Relaxed structures from a DFT study of O at the Σ5 (210)[001] symmetric tilt grain boundary in fcc Cu

They can include metastable forms and reference structures, such as a clean host or a free molecule. Learned potentials proposed many of the starting structures, and made any amorphous part.

A periodic cell (Cu180O), relaxed in r2SCAN with the first 30 atoms held:
181
Lattice="10.727 0 0 3.5757 7.9954 0 0 0 24.6857" pbc="T T T"
Cu 2.682 3.903 0
Cu 6.257 3.903 0
Cu 9.833 3.903 0
Cu 4.47 7.901 0
Cu 8.045 7.901 0
Cu 11.621 7.901 0
Cu 4.47 2.358 1.133
Cu 8.045 2.358 1.133
Cu 11.621 2.358 1.133
Cu 6.257 6.355 1.133
Cu 9.833 6.355 1.133
Cu 13.409 6.355 1.133
Cu 2.682 0.771 1.672
Cu 6.257 0.771 1.672
Cu 9.833 0.771 1.672
Cu 4.47 4.769 1.672
Cu 8.045 4.769 1.672
Cu 11.621 4.769 1.672
Cu 2.682 0.771 23.013
Cu 6.257 0.771 23.013
Cu 9.833 0.771 23.013
Cu 4.47 4.769 23.013
Cu 8.045 4.769 23.013
Cu 11.621 4.769 23.013
Cu 4.47 2.358 23.553
Cu 8.045 2.358 23.553
Cu 11.621 2.358 23.553
Cu 6.257 6.355 23.553
Cu 9.833 6.355 23.553
Cu 13.409 6.355 23.553
Cu 2.682 3.201 2.559
Cu 6.257 3.203 2.558
Cu 9.833 3.204 2.557
Cu 4.468 7.201 2.556
Cu 8.044 7.2 2.556
Cu 11.621 7.2 2.556
Cu 0.891 1.562 3.399
Cu 4.468 1.564 3.398
Cu 8.046 1.563 3.399
Cu 2.682 5.56 3.399
Cu 6.255 5.561 3.397
Cu 9.833 5.561 3.399
Cu 4.467 3.976 4.15
Cu 8.043 3.978 4.148
Cu 11.621 3.978 4.149
Cu 6.253 7.977 4.147
Cu 9.832 7.975 4.145
Cu 13.407 7.975 4.15
Cu 2.678 2.378 4.96
Cu 6.257 2.378 4.958
Cu 9.832 2.38 4.958
Cu 4.468 6.377 4.958
Cu 8.043 6.378 4.954
Cu 11.623 6.377 4.957
Cu 0.889 0.772 5.773
Cu 4.467 0.774 5.766
Cu 8.044 0.77 5.772
Cu 2.681 4.769 5.775
Cu 6.253 4.769 5.768
Cu 9.831 4.769 5.765
Cu 4.466 3.17 6.547
Cu 8.044 3.17 6.544
Cu 11.618 3.172 6.546
Cu 6.254 7.173 6.543
Cu 9.834 7.169 6.541
Cu 13.409 7.168 6.549
Cu 8.041 5.565 7.346
Cu 2.674 1.569 7.359
Cu 6.255 1.563 7.357
Cu 9.827 1.564 7.356
Cu 4.468 5.563 7.358
Cu 11.616 5.563 7.351
Cu 2.677 3.962 8.178
Cu 6.257 3.959 8.158
Cu 9.828 3.967 8.158
Cu 4.467 7.965 8.171
Cu 8.043 7.968 8.154
Cu 11.619 7.953 8.172
Cu 4.474 2.377 8.925
Cu 8.041 2.375 8.923
Cu 11.604 2.389 8.925
Cu 6.255 6.375 8.913
Cu 9.818 6.384 8.913
Cu 13.403 6.371 8.917
Cu 8.031 4.745 9.739
Cu 6.27 0.737 9.763
Cu 9.82 0.724 9.761
Cu 2.684 0.75 9.751
Cu 4.483 4.739 9.767
Cu 11.601 4.777 9.757
Cu 2.72 3.199 10.598
Cu 6.27 3.168 10.646
Cu 9.806 3.203 10.614
Cu 4.499 7.151 10.627
Cu 8.021 7.202 10.606
Cu 11.6 7.16 10.677
Cu 0.838 1.501 11.174
Cu 4.497 1.582 11.202
Cu 8.06 1.581 11.207
Cu 2.707 5.628 11.197
Cu 6.286 5.574 11.201
Cu 9.751 5.636 11.197
Cu 6.231 0.056 12.343
O 1.82 2.759 12.343
Cu 8.054 4.007 12.342
Cu 4.544 4.07 12.342
Cu 11.479 4.384 12.339
Cu 6.311 7.918 12.342
Cu 13.401 7.987 12.344
Cu 0.839 1.499 13.514
Cu 4.495 1.583 13.483
Cu 8.059 1.582 13.479
Cu 2.706 5.625 13.489
Cu 6.283 5.575 13.484
Cu 9.752 5.633 13.489
Cu 6.27 3.169 14.037
Cu 11.599 7.16 14.007
Cu 2.717 3.199 14.089
Cu 9.805 3.203 14.071
Cu 4.497 7.15 14.059
Cu 8.02 7.201 14.077
Cu 2.685 0.749 14.937
Cu 6.269 0.738 14.921
Cu 9.819 0.725 14.926
Cu 4.481 4.738 14.918
Cu 8.03 4.745 14.945
Cu 11.6 4.777 14.928
Cu 4.473 2.38 15.759
Cu 8.038 2.376 15.763
Cu 11.603 2.39 15.762
Cu 6.253 6.376 15.772
Cu 9.817 6.386 15.773
Cu 13.402 6.373 15.769
Cu 2.677 3.963 16.507
Cu 6.255 3.959 16.525
Cu 9.826 3.968 16.526
Cu 4.466 7.963 16.514
Cu 8.044 7.968 16.531
Cu 11.617 7.954 16.513
Cu 2.675 1.57 17.329
Cu 6.254 1.564 17.328
Cu 9.825 1.565 17.33
Cu 4.468 5.564 17.326
Cu 8.04 5.566 17.339
Cu 11.615 5.564 17.333
Cu 4.466 3.172 18.139
Cu 8.042 3.171 18.141
Cu 11.617 3.174 18.14
Cu 6.254 7.173 18.142
Cu 9.833 7.17 18.146
Cu 13.409 7.17 18.137
Cu 0.889 0.772 18.911
Cu 4.468 0.773 18.919
Cu 8.043 0.77 18.915
Cu 2.68 4.769 18.909
Cu 6.253 4.769 18.917
Cu 9.83 4.769 18.92
Cu 2.679 2.379 19.726
Cu 6.256 2.377 19.727
Cu 9.832 2.379 19.727
Cu 4.468 6.376 19.727
Cu 8.042 6.378 19.73
Cu 11.622 6.377 19.729
Cu 4.467 3.977 20.537
Cu 8.043 3.978 20.538
Cu 11.621 3.978 20.537
Cu 6.254 7.977 20.538
Cu 9.832 7.975 20.541
Cu 13.407 7.975 20.536
Cu 0.892 1.563 21.287
Cu 4.468 1.562 21.288
Cu 8.045 1.562 21.288
Cu 2.683 5.559 21.287
Cu 6.255 5.56 21.288
Cu 9.835 5.56 21.288
Cu 2.681 3.203 22.128
Cu 6.257 3.203 22.127
Cu 9.833 3.203 22.128
Cu 4.468 7.201 22.129
Cu 8.044 7.2 22.129
Cu 11.621 7.201 22.13

A periodic cell (Cu180O), relaxed in r2SCAN with the first 30 atoms held:
181
Lattice="10.727 0 0 3.5757 7.9954 0 0 0 24.6857" pbc="T T T"
Cu 2.682 3.903 0
Cu 6.257 3.903 0
Cu 9.833 3.903 0
Cu 4.47 7.901 0
Cu 8.045 7.901 0
Cu 11.621 7.901 0
Cu 4.47 2.358 1.133
Cu 8.045 2.358 1.133
Cu 11.621 2.358 1.133
Cu 6.257 6.355 1.133
Cu 9.833 6.355 1.133
Cu 13.409 6.355 1.133
Cu 2.682 0.771 1.672
Cu 6.257 0.771 1.672
Cu 9.833 0.771 1.672
Cu 4.47 4.769 1.672
Cu 8.045 4.769 1.672
Cu 11.621 4.769 1.672
Cu 2.682 0.771 23.013
Cu 6.257 0.771 23.013
Cu 9.833 0.771 23.013
Cu 4.47 4.769 23.013
Cu 8.045 4.769 23.013
Cu 11.621 4.769 23.013
Cu 4.47 2.358 23.553
Cu 8.045 2.358 23.553
Cu 11.621 2.358 23.553
Cu 6.257 6.355 23.553
Cu 9.833 6.355 23.553
Cu 13.409 6.355 23.553
Cu 2.682 3.204 2.558
Cu 6.257 3.205 2.558
Cu 9.833 3.203 2.558
Cu 4.469 7.201 2.559
Cu 8.045 7.2 2.557
Cu 11.621 7.2 2.558
Cu 0.895 1.565 3.398
Cu 4.469 1.563 3.399
Cu 8.042 1.563 3.399
Cu 2.681 5.562 3.401
Cu 6.256 5.56 3.4
Cu 9.833 5.56 3.4
Cu 6.258 7.976 4.148
Cu 9.832 7.975 4.149
Cu 13.407 7.977 4.149
Cu 4.469 3.979 4.151
Cu 8.043 3.979 4.15
Cu 11.62 3.978 4.152
Cu 2.683 2.38 4.96
Cu 6.255 2.38 4.96
Cu 9.831 2.381 4.957
Cu 4.469 6.378 4.961
Cu 8.045 6.376 4.961
Cu 11.618 6.377 4.962
Cu 0.894 0.774 5.767
Cu 4.47 0.772 5.773
Cu 8.04 0.773 5.771
Cu 2.681 4.771 5.774
Cu 6.256 4.771 5.773
Cu 9.831 4.769 5.777
Cu 8.042 3.173 6.548
Cu 11.621 3.172 6.549
Cu 6.261 7.172 6.548
Cu 9.827 7.169 6.55
Cu 13.406 7.171 6.546
Cu 4.468 3.172 6.55
Cu 9.828 1.571 7.346
Cu 2.685 1.568 7.359
Cu 6.253 1.566 7.36
Cu 4.471 5.562 7.36
Cu 8.042 5.563 7.361
Cu 11.617 5.562 7.362
Cu 2.681 3.961 8.172
Cu 6.257 3.964 8.171
Cu 9.828 3.965 8.179
Cu 4.478 7.963 8.155
Cu 8.043 7.964 8.182
Cu 11.608 7.959 8.163
Cu 4.472 2.379 8.93
Cu 8.038 2.382 8.925
Cu 11.618 2.38 8.922
Cu 6.258 6.379 8.922
Cu 9.825 6.379 8.925
Cu 13.408 6.368 8.916
Cu 9.831 0.727 9.7
Cu 6.256 0.744 9.781
Cu 2.677 0.753 9.773
Cu 4.471 4.73 9.761
Cu 11.622 4.742 9.773
Cu 8.033 4.753 9.775
Cu 9.825 3.217 10.617
Cu 4.469 7.177 10.608
Cu 11.628 7.163 10.624
Cu 2.678 3.182 10.665
Cu 6.261 3.184 10.67
Cu 8.031 7.18 10.66
Cu 0.907 1.578 11.187
Cu 4.466 1.593 11.208
Cu 8.024 1.567 11.186
Cu 2.705 5.59 11.201
Cu 6.228 5.605 11.204
Cu 9.829 5.618 11.206
Cu 2.665 0.038 12.342
Cu 6.258 0.035 12.343
O 9.81 1.953 12.34
Cu 4.473 4.024 12.342
Cu 7.992 4.191 12.344
Cu 11.663 4.17 12.343
Cu 13.421 7.856 12.342
Cu 0.908 1.585 13.497
Cu 4.468 1.597 13.476
Cu 8.024 1.575 13.497
Cu 2.705 5.595 13.484
Cu 6.228 5.607 13.481
Cu 9.83 5.619 13.481
Cu 2.678 3.186 14.018
Cu 6.259 3.188 14.016
Cu 8.03 7.183 14.023
Cu 9.828 3.219 14.068
Cu 4.469 7.18 14.077
Cu 11.627 7.169 14.06
Cu 6.255 0.748 14.904
Cu 2.678 0.758 14.91
Cu 4.47 4.733 14.924
Cu 11.623 4.745 14.912
Cu 8.033 4.755 14.91
Cu 9.831 0.731 14.985
Cu 4.469 2.383 15.755
Cu 8.037 2.386 15.76
Cu 11.62 2.385 15.763
Cu 6.258 6.383 15.762
Cu 9.825 6.384 15.761
Cu 13.408 6.372 15.769
Cu 2.681 3.964 16.513
Cu 6.255 3.966 16.514
Cu 9.828 3.968 16.506
Cu 4.479 7.965 16.529
Cu 8.042 7.968 16.501
Cu 11.607 7.962 16.521
Cu 2.685 1.571 17.326
Cu 6.251 1.569 17.324
Cu 9.83 1.576 17.339
Cu 4.47 5.566 17.325
Cu 8.043 5.565 17.324
Cu 11.617 5.565 17.322
Cu 4.469 3.175 18.135
Cu 8.04 3.175 18.138
Cu 11.621 3.175 18.137
Cu 6.263 7.174 18.137
Cu 9.826 7.173 18.137
Cu 13.407 7.174 18.138
Cu 0.895 0.776 18.916
Cu 4.469 0.773 18.912
Cu 8.041 0.774 18.913
Cu 2.68 4.772 18.911
Cu 6.256 4.772 18.912
Cu 9.832 4.769 18.908
Cu 2.683 2.381 19.726
Cu 6.255 2.381 19.725
Cu 9.831 2.382 19.728
Cu 4.47 6.38 19.723
Cu 8.045 6.377 19.725
Cu 11.617 6.378 19.723
Cu 4.469 3.981 20.535
Cu 8.045 3.979 20.535
Cu 11.62 3.979 20.534
Cu 6.257 7.977 20.537
Cu 9.832 7.977 20.537
Cu 13.408 7.978 20.535
Cu 0.894 1.564 21.287
Cu 4.469 1.563 21.287
Cu 8.044 1.563 21.286
Cu 2.681 5.562 21.284
Cu 6.258 5.561 21.286
Cu 9.833 5.56 21.285
Cu 2.682 3.205 22.127
Cu 6.258 3.203 22.127
Cu 9.833 3.204 22.128
Cu 4.469 7.201 22.126
Cu 8.046 7.201 22.128
Cu 11.62 7.201 22.127

A periodic cell (Cu180O), relaxed in r2SCAN with the first 30 atoms held:
181
Lattice="10.727 0 0 3.5757 7.9954 0 0 0 24.6857" pbc="T T T"
Cu 2.682 3.903 0
Cu 6.257 3.903 0
Cu 9.833 3.903 0
Cu 4.47 7.901 0
Cu 8.045 7.901 0
Cu 11.621 7.901 0
Cu 4.47 2.358 1.133
Cu 8.045 2.358 1.133
Cu 11.621 2.358 1.133
Cu 6.257 6.355 1.133
Cu 9.833 6.355 1.133
Cu 13.409 6.355 1.133
Cu 2.682 0.771 1.672
Cu 6.257 0.771 1.672
Cu 9.833 0.771 1.672
Cu 4.47 4.769 1.672
Cu 8.045 4.769 1.672
Cu 11.621 4.769 1.672
Cu 2.682 0.771 23.013
Cu 6.257 0.771 23.013
Cu 9.833 0.771 23.013
Cu 4.47 4.769 23.013
Cu 8.045 4.769 23.013
Cu 11.621 4.769 23.013
Cu 4.47 2.358 23.553
Cu 8.045 2.358 23.553
Cu 11.621 2.358 23.553
Cu 6.257 6.355 23.553
Cu 9.833 6.355 23.553
Cu 13.409 6.355 23.553
Cu 2.682 3.203 2.555
Cu 6.258 3.202 2.558
Cu 9.833 3.203 2.556
Cu 4.47 7.202 2.554
Cu 8.045 7.202 2.555
Cu 11.621 7.201 2.553
Cu 0.893 1.564 3.397
Cu 4.469 1.563 3.396
Cu 8.044 1.561 3.396
Cu 2.681 5.56 3.393
Cu 6.257 5.562 3.394
Cu 9.833 5.56 3.396
Cu 4.469 3.977 4.144
Cu 8.043 3.976 4.145
Cu 11.62 3.978 4.144
Cu 6.255 7.976 4.146
Cu 9.833 7.974 4.146
Cu 13.407 7.976 4.144
Cu 2.681 2.378 4.953
Cu 6.257 2.374 4.958
Cu 9.83 2.378 4.956
Cu 4.468 6.377 4.95
Cu 8.044 6.376 4.95
Cu 11.621 6.376 4.951
Cu 0.89 0.771 5.766
Cu 4.469 0.769 5.764
Cu 8.046 0.771 5.768
Cu 2.682 4.769 5.76
Cu 6.255 4.768 5.76
Cu 9.83 4.768 5.765
Cu 4.47 3.165 6.537
Cu 8.043 3.167 6.54
Cu 11.618 3.17 6.535
Cu 6.254 7.166 6.538
Cu 9.834 7.165 6.538
Cu 13.407 7.169 6.54
Cu 2.678 1.564 7.347
Cu 4.468 5.564 7.341
Cu 8.039 5.563 7.344
Cu 11.624 5.563 7.344
Cu 6.256 1.554 7.357
Cu 9.831 1.564 7.356
Cu 2.685 3.963 8.145
Cu 6.251 3.961 8.146
Cu 9.828 3.967 8.154
Cu 4.466 7.961 8.159
Cu 8.038 7.955 8.152
Cu 11.623 7.959 8.163
Cu 4.47 2.365 8.914
Cu 8.03 2.372 8.919
Cu 11.628 2.382 8.913
Cu 6.247 6.377 8.917
Cu 9.83 6.379 8.904
Cu 13.415 6.384 8.919
Cu 2.681 0.741 9.742
Cu 4.468 4.744 9.733
Cu 8.016 4.75 9.739
Cu 11.642 4.759 9.739
Cu 6.244 0.718 9.764
Cu 9.838 0.748 9.767
Cu 9.831 3.148 10.529
Cu 2.713 3.17 10.596
Cu 6.217 3.159 10.604
Cu 4.469 7.178 10.641
Cu 8.004 7.181 10.634
Cu 11.653 7.183 10.641
Cu 0.926 1.572 11.196
Cu 4.455 1.571 11.205
Cu 8.016 1.568 11.197
Cu 2.711 5.581 11.199
Cu 6.225 5.575 11.201
Cu 9.826 5.688 11.161
Cu 2.671 0.017 12.342
Cu 6.247 0.041 12.342
Cu 9.845 0.051 12.342
Cu 7.81 3.945 12.344
Cu 4.462 4.005 12.342
Cu 11.85 3.953 12.34
O 9.829 4.065 12.341
Cu 0.928 1.572 13.487
Cu 4.456 1.571 13.479
Cu 8.017 1.57 13.487
Cu 2.707 5.585 13.483
Cu 6.225 5.578 13.484
Cu 9.836 5.684 13.529
Cu 4.468 7.179 14.042
Cu 8.008 7.179 14.047
Cu 11.654 7.187 14.048
Cu 2.713 3.172 14.085
Cu 6.215 3.161 14.08
Cu 9.836 3.146 14.159
Cu 2.682 0.74 14.941
Cu 6.244 0.721 14.923
Cu 9.84 0.748 14.92
Cu 4.466 4.747 14.949
Cu 8.018 4.752 14.945
Cu 11.645 4.758 14.947
Cu 4.467 2.368 15.77
Cu 8.03 2.375 15.766
Cu 11.632 2.382 15.771
Cu 6.247 6.379 15.768
Cu 9.831 6.382 15.781
Cu 13.415 6.386 15.765
Cu 2.686 3.964 16.539
Cu 6.249 3.961 16.538
Cu 9.831 3.969 16.531
Cu 4.468 7.961 16.525
Cu 8.038 7.955 16.532
Cu 11.625 7.962 16.523
Cu 2.679 1.564 17.338
Cu 6.256 1.556 17.328
Cu 9.834 1.567 17.328
Cu 4.467 5.565 17.342
Cu 8.039 5.565 17.34
Cu 11.625 5.565 17.341
Cu 4.469 3.166 18.148
Cu 8.043 3.169 18.145
Cu 11.62 3.172 18.15
Cu 6.254 7.168 18.148
Cu 9.835 7.167 18.147
Cu 13.408 7.17 18.144
Cu 0.891 0.771 18.918
Cu 4.469 0.768 18.922
Cu 8.046 0.772 18.917
Cu 2.683 4.769 18.924
Cu 6.255 4.768 18.925
Cu 9.832 4.769 18.92
Cu 2.681 2.377 19.732
Cu 6.257 2.375 19.727
Cu 9.831 2.379 19.729
Cu 4.468 6.377 19.735
Cu 8.044 6.374 19.734
Cu 11.621 6.376 19.734
Cu 4.47 3.977 20.541
Cu 8.045 3.977 20.541
Cu 11.62 3.979 20.541
Cu 6.257 7.977 20.54
Cu 9.834 7.974 20.539
Cu 13.408 7.976 20.54
Cu 0.893 1.563 21.288
Cu 4.471 1.562 21.291
Cu 8.045 1.561 21.29
Cu 2.682 5.559 21.292
Cu 6.258 5.56 21.292
Cu 9.833 5.559 21.29
Cu 2.681 3.203 22.13
Cu 6.258 3.201 22.127
Cu 9.833 3.203 22.13
Cu 4.47 7.202 22.131
Cu 8.045 7.202 22.13
Cu 11.621 7.201 22.132

A periodic cell (Cu179O), relaxed in r2SCAN with the first 30 atoms held:
180
Lattice="10.727 0 0 3.5757 7.9954 0 0 0 24.6857" pbc="T T T"
Cu 2.682 3.903 0
Cu 6.257 3.903 0
Cu 9.833 3.903 0
Cu 4.47 7.901 0
Cu 8.045 7.901 0
Cu 11.621 7.901 0
Cu 4.47 2.358 1.133
Cu 8.045 2.358 1.133
Cu 11.621 2.358 1.133
Cu 6.257 6.355 1.133
Cu 9.833 6.355 1.133
Cu 13.409 6.355 1.133
Cu 2.682 0.771 1.672
Cu 6.257 0.771 1.672
Cu 9.833 0.771 1.672
Cu 4.47 4.769 1.672
Cu 8.045 4.769 1.672
Cu 11.621 4.769 1.672
Cu 2.682 0.771 23.013
Cu 6.257 0.771 23.013
Cu 9.833 0.771 23.013
Cu 4.47 4.769 23.013
Cu 8.045 4.769 23.013
Cu 11.621 4.769 23.013
Cu 4.47 2.358 23.553
Cu 8.045 2.358 23.553
Cu 11.621 2.358 23.553
Cu 6.257 6.355 23.553
Cu 9.833 6.355 23.553
Cu 13.409 6.355 23.553
Cu 2.68 3.203 2.569
Cu 6.258 3.203 2.568
Cu 9.833 3.203 2.569
Cu 4.469 7.201 2.563
Cu 8.045 7.202 2.565
Cu 11.62 7.203 2.563
Cu 0.891 1.565 3.405
Cu 4.466 1.567 3.408
Cu 8.048 1.568 3.409
Cu 2.678 5.562 3.406
Cu 6.258 5.56 3.407
Cu 9.832 5.562 3.407
Cu 4.465 3.977 4.165
Cu 8.047 3.978 4.168
Cu 11.618 3.979 4.176
Cu 6.253 7.977 4.157
Cu 9.832 7.983 4.161
Cu 13.409 7.98 4.157
Cu 2.671 2.378 4.983
Cu 6.257 2.38 4.977
Cu 9.84 2.382 4.988
Cu 4.468 6.375 4.967
Cu 8.043 6.379 4.973
Cu 11.62 6.385 4.968
Cu 0.891 0.772 5.788
Cu 4.456 0.781 5.787
Cu 8.055 0.783 5.793
Cu 2.676 4.772 5.789
Cu 6.256 4.767 5.789
Cu 9.834 4.778 5.797
Cu 4.455 3.173 6.57
Cu 8.054 3.176 6.576
Cu 11.619 3.172 6.605
Cu 6.244 7.173 6.561
Cu 9.829 7.187 6.558
Cu 13.417 7.179 6.559
Cu 2.656 1.572 7.407
Cu 6.253 1.582 7.379
Cu 9.853 1.569 7.412
Cu 4.463 5.565 7.376
Cu 8.039 5.57 7.38
Cu 11.623 5.588 7.363
Cu 2.663 3.974 8.213
Cu 6.251 3.969 8.193
Cu 9.847 3.967 8.21
Cu 4.472 7.969 8.221
Cu 8.025 7.974 8.174
Cu 11.628 7.977 8.185
Cu 6.241 6.384 8.947
Cu 9.816 6.398 8.926
Cu 13.43 6.408 8.944
Cu 4.447 2.39 8.951
Cu 8.06 2.389 8.955
Cu 11.618 2.355 9.045
Cu 11.619 4.837 9.736
Cu 2.665 0.743 9.822
Cu 9.845 0.738 9.832
Cu 6.249 0.76 9.755
Cu 4.455 4.735 9.795
Cu 8.049 4.729 9.789
Cu 8.047 7.183 10.618
Cu 2.674 3.184 10.71
Cu 6.25 3.191 10.668
Cu 9.83 3.171 10.704
Cu 4.482 7.244 10.744
Cu 11.594 7.188 10.652
Cu 4.485 1.585 11.207
Cu 8.011 1.585 11.21
Cu 2.697 5.632 11.209
Cu 6.254 5.602 11.209
Cu 9.809 5.614 11.208
O 11.616 2.575 11.376
Cu 6.376 7.95 12.333
Cu 13.305 7.969 12.333
Cu 6.232 0.05 12.351
Cu 8.031 4.045 12.351
Cu 4.479 4.052 12.354
Cu 11.615 4.276 12.423
Cu 0.903 1.567 13.061
Cu 4.457 1.62 13.47
Cu 8.047 1.61 13.472
Cu 2.7 5.632 13.487
Cu 6.27 5.596 13.479
Cu 9.794 5.636 13.486
Cu 4.487 7.22 13.937
Cu 2.667 3.211 14.012
Cu 6.255 3.192 14.027
Cu 9.84 3.206 14.011
Cu 11.602 7.194 14.039
Cu 8.037 7.208 14.074
Cu 2.618 0.785 14.822
Cu 9.896 0.772 14.808
Cu 6.251 0.774 14.905
Cu 4.47 4.773 14.905
Cu 8.042 4.761 14.919
Cu 11.614 4.8 14.915
Cu 11.616 2.386 15.606
Cu 4.449 2.407 15.734
Cu 8.059 2.401 15.735
Cu 6.242 6.409 15.743
Cu 13.425 6.424 15.748
Cu 9.822 6.419 15.767
Cu 4.438 0.005 16.494
Cu 8.067 0.001 16.478
Cu 2.665 3.987 16.482
Cu 6.254 3.98 16.498
Cu 9.845 3.987 16.488
Cu 4.473 7.985 16.48
Cu 2.656 1.59 17.276
Cu 6.255 1.587 17.298
Cu 9.855 1.585 17.269
Cu 4.464 5.58 17.311
Cu 8.04 5.588 17.312
Cu 11.625 5.601 17.311
Cu 4.458 3.187 18.113
Cu 8.054 3.189 18.111
Cu 11.619 3.186 18.081
Cu 6.249 7.189 18.123
Cu 9.831 7.203 18.124
Cu 13.414 7.195 18.124
Cu 0.893 0.789 18.893
Cu 4.459 0.791 18.893
Cu 8.052 0.792 18.885
Cu 2.675 4.785 18.894
Cu 6.255 4.781 18.897
Cu 9.837 4.788 18.893
Cu 2.673 2.39 19.701
Cu 6.257 2.39 19.703
Cu 9.839 2.391 19.698
Cu 4.467 6.387 19.716
Cu 8.045 6.392 19.711
Cu 11.62 6.397 19.713
Cu 4.465 3.985 20.52
Cu 8.048 3.987 20.52
Cu 11.62 3.986 20.51
Cu 6.256 7.987 20.525
Cu 9.833 7.991 20.526
Cu 13.408 7.987 20.527
Cu 0.892 1.57 21.278
Cu 4.467 1.571 21.276
Cu 8.048 1.571 21.273
Cu 2.679 5.565 21.279
Cu 6.258 5.565 21.277
Cu 9.835 5.569 21.276
Cu 2.679 3.206 22.118
Cu 6.258 3.204 22.116
Cu 9.835 3.207 22.116
Cu 4.47 7.205 22.122
Cu 8.045 7.204 22.121
Cu 11.621 7.206 22.123
